Relaxed surfaces of Y3AlPo6 (Cmc21)

Miller indices refer to the conventional cell with roughly a = 12.4 Å, b = 15.3 Å, c = 7.4 Å. A slab's termination, or an adsorbate's site, needn't be the most stable one. Unless it was free, the lattice is the bulk crystal's, which may come from another functional.

A (110) slab (4 Al, 24 Po and 12 Y atoms), relaxed in r2SCAN:
40
Lattice="7.4358 0 0 0 9.8866 0 0 0 33.8485" pbc="T T F"
Po 2.951 7.964 7.618
Po 2.783 2.404 8.086
Y 3.874 5.199 8.725
Po 6.765 0.481 8.929
Al 4.095 0.164 9.108
Po 6.645 4.929 9.807
Y 0.762 7.82 9.987
Y 1.346 2.604 10.961
Po 2.575 5.56 11.376
Po 2.795 9.718 11.508
Po 6.42 7.973 12.651
Y 5.237 4.994 12.971
Po 6.639 2.147 13.17
Po 2.957 2.972 14.027
Y 4.395 0.207 14.275
Po 3.074 7.24 14.865
Al 0.356 7.428 14.933
Po 6.416 5.303 15.94
Y 0.633 2.561 16.024
Po 6.715 9.413 16.516
Po 2.997 0.474 17.332
Y 4.351 7.326 17.824
Po 2.698 4.583 17.908
Al 4.074 2.459 18.916
Po 6.791 2.647 18.983
Y 0.677 9.679 19.573
Po 6.675 6.914 19.822
Po 2.921 7.739 20.678
Y 1.519 4.892 20.878
Po 2.702 1.913 21.198
Po 6.513 0.168 22.341
Po 6.293 4.326 22.473
Y 5.064 7.283 22.888
Y 4.48 2.067 23.862
Po 2.927 4.958 24.041
Al 0.377 9.723 24.74
Po 3.047 9.405 24.92
Y 0.156 4.688 25.123
Po 6.501 7.483 25.762
Po 6.668 1.922 26.231

A (110) slab (4 Al, 24 Po and 12 Y atoms), relaxed in r2SCAN:
40
Lattice="7.4358 0 0 0 9.8866 0 0 0 33.4949" pbc="T T F"
Po 6.219 7.698 7.553
Po 6.633 2.237 8.159
Y 5.072 4.881 8.665
Po 2.837 2.808 8.861
Y 4.56 0.267 9.356
Po 2.933 7.319 9.606
Al 0.198 7.376 9.804
Y 0.613 2.478 10.961
Po 6.555 5.317 11.263
Po 6.717 9.341 11.533
Po 2.967 0.447 12.301
Y 4.271 7.296 12.705
Po 2.693 4.524 12.817
Al 4.069 2.428 13.88
Po 6.778 2.587 14.007
Y 0.629 9.615 14.621
Po 6.571 6.832 14.83
Po 2.9 7.699 15.547
Y 1.437 4.845 15.779
Po 2.693 1.899 16.162
Po 6.411 0.189 17.333
Y 5.155 7.13 17.716
Po 6.618 4.275 17.948
Po 2.853 5.143 18.665
Y 4.347 2.359 18.874
Po 3.06 9.388 19.488
Al 0.351 9.547 19.615
Po 6.411 7.45 20.678
Y 0.553 4.679 20.79
Po 6.685 1.641 21.194
Po 2.999 2.633 21.962
Po 2.837 6.657 22.232
Y 4.331 9.496 22.534
Al 3.916 4.599 23.691
Po 6.651 4.656 23.888
Y 0.842 1.821 24.139
Po 6.555 9.166 24.634
Y 1.354 7.093 24.83
Po 2.915 9.738 25.336
Po 2.501 4.276 25.942

A (021) slab (4 Al, 24 Po and 12 Y atoms), relaxed in r2SCAN with the first 13 atoms held:
40
Lattice="12.3708 0 0 -6.1381 10.7406 0 0 0 26.0107" pbc="T T F"
Po 10.988 0.802 11.202
Po 0.725 4.402 11.173
Po 2.77 7.927 11.173
Al 5.747 3.844 12.037
Po 7.982 2.547 13.014
Po -2.27 6.14 12.997
Po -0.225 9.665 12.997
Y 0.894 6.66 13.383
Po 2.05 1.265 13.467
Po 6.152 8.333 13.467
Al 11.909 0.268 13.752
Po 3.976 4.871 13.825
Y -3.128 8.994 14.059
Po 2.455 3.362 7.576
Po 4.532 6.941 7.576
Po -1.628 5.685 8.027
Po 0.49 9.333 8.027
Po 8.287 2.37 8.406
Y 5.479 3.999 8.4
Y 1.604 6.248 8.741
Al -1.735 8.185 8.778
Po -3.785 9.375 10.037
Y 1.793 1.768 10.154
Y 5.587 8.307 10.154
Po 4.856 1.797 10.536
Po 7.081 5.633 10.536
Y 7.724 0.161 10.605
Y 9.925 3.954 10.605
Y 7.2 0.452 15.356
Y 9.413 4.265 15.356
Po 10.37 1.161 15.836
Po 0.368 4.309 15.758
Po 2.674 8.283 15.758
Y 3.54 2.715 16.031
Y 5.632 6.32 16.031
Po -3.808 7.019 16.618
Po -1.751 10.564 16.618
Po 6.707 3.287 16.724
Al 1.865 6.096 16.954
Po 3.769 4.992 18.359

A (221) slab (6 Al, 36 Po and 18 Y atoms), relaxed in r2SCAN with the first 20 atoms held:
60
Lattice="9.8866 0 0 2.0879 17.7356 0 0 0 26.932" pbc="T T F"
Po 5.184 9.263 11.732
Po 11.492 13.755 11.702
Po 7.403 13.213 12.032
Al 2.457 1.346 12.334
Y 2.346 10.54 12.347
Po 6.66 17.379 12.445
Y 4.655 14.673 12.81
Po 6.791 3.999 13.009
Po 2.57 17.297 13.074
Y 4.869 6.488 13.354
Y 7.32 0.947 13.463
Al 9.518 13.803 13.633
Po 2.636 3.696 13.689
Po 1.905 7.678 13.726
Y 9.628 5.08 13.926
Y 7.106 10.589 13.866
Po 7.743 7.535 14.391
Po 4.232 11.962 14.402
Po 10.069 11.413 14.803
Po 9.339 15.996 15.23
Po 1.951 7.227 7.386
Po 5.127 2.838 7.653
Po 7.364 6.954 7.906
Po 6.76 11.177 8.046
Po 9.181 15.426 8.514
Y 2.53 4.312 8.61
Y 4.707 8.493 8.816
Al 4.737 12.649 8.814
Po 2.563 11.101 8.935
Al 9.737 7.429 9.225
Y 5.087 0.102 9.357
Po 4.698 15.262 9.426
Po 1.977 1.278 9.562
Y 9.318 12.486 9.616
Y 6.898 4.377 9.793
Y 11.69 16.586 10.08
Po 7.795 1.339 10.311
Po 4.224 5.835 10.459
Po 9.973 5.053 10.591
Po 9.454 9.61 10.968
Po 9.358 2.174 15.787
Po 4.849 15.485 15.794
Po 5.302 1.77 15.952
Al 2.276 7.731 16.465
Po 4.394 5.939 16.572
Y 2.492 3.126 16.768
Po 10.348 5.75 17.121
Y 2.186 16.799 17.104
Po 6.913 10.116 17.291
Y 7.289 6.903 17.356
Y 4.663 12.662 17.413
Y 7.024 16.832 17.631
Al 7.336 2.316 17.769
Y 9.615 11.941 17.798
Po 2.325 9.988 17.978
Po 2.014 13.968 18.502
Po 2.341 0.683 18.691
Po 7.284 13.869 18.735
Po 9.736 17.701 19.09
Po 7.122 4.492 19.269

A (131) slab (6 Al, 36 Po and 18 Y atoms), relaxed in r2SCAN with the first 24 atoms held:
60
Lattice="12.3708 0 0 -1.7632 14.3662 0 0 0 27.8113" pbc="T T F"
Po 3.925 2.048 11.647
Po 10.527 13.954 11.76
Po 9.6 8.294 12.046
Po 5.361 5.798 12.167
Po 4.088 12.933 12.657
Y 2.388 4.471 13.1
Po 0.225 10.586 13.092
Al 6.6 12.114 13.293
Y 10.679 2.046 13.414
Po 11.645 5.023 13.358
Po 7.492 2.389 13.533
Po 6.219 9.525 14.024
Y 3.128 10.358 14.327
Al 6.624 4.826 14.368
Po 2.27 7.315 14.404
Y 4.646 0.86 14.549
Y -0.894 7.94 14.569
Po 1.382 1.692 14.725
Y -1.197 12.801 14.862
Po 8.085 13.698 14.928
Po 8.395 6.445 15.645
Po 4.388 3.985 15.757
Po 1.699 12.691 16.044
Po 9.83 10.195 16.164
Po 9.873 12.33 7.719
Po -0.417 8.538 8.518
Po 7.11 0.707 8.741
Po 8.053 6.013 9.006
Po 1.293 12.479 9.163
Po 4.169 9.204 9.419
Y 8.296 14.183 9.37
Al 1.884 7.809 9.56
Y 4.377 12.359 9.723
Po 1.749 5.227 9.999
Po 10.336 2.82 10.301
Y 10.831 10.905 10.328
Y 10.942 6.018 10.391
Y 7.213 3.401 10.545
Po 7.402 11.495 10.69
Al 2.406 0.045 10.777
Y 6.793 8.162 10.924
Po 10.432 2.992 16.595
Po 6.663 0.725 16.797
Al 0.555 2.064 17.375
Y 2.984 6.329 17.365
Y 6.765 8.902 17.381
Po 3.622 9.468 17.47
Po -0.323 6.546 17.593
Po -1.671 13.869 18.063
Y 9.426 0.423 18.171
Al 10.588 8.641 18.163
Y 3.872 12.631 18.354
Y 8.846 5.203 18.46
Po 6.832 11.808 18.751
Y 5.258 2.583 18.866
Po 2.113 3.663 18.946
Po 5.701 6.017 18.912
Po 8.723 8.1 19.892
Po 8.211 2.667 20.104
Po 4.4 0.097 20.327
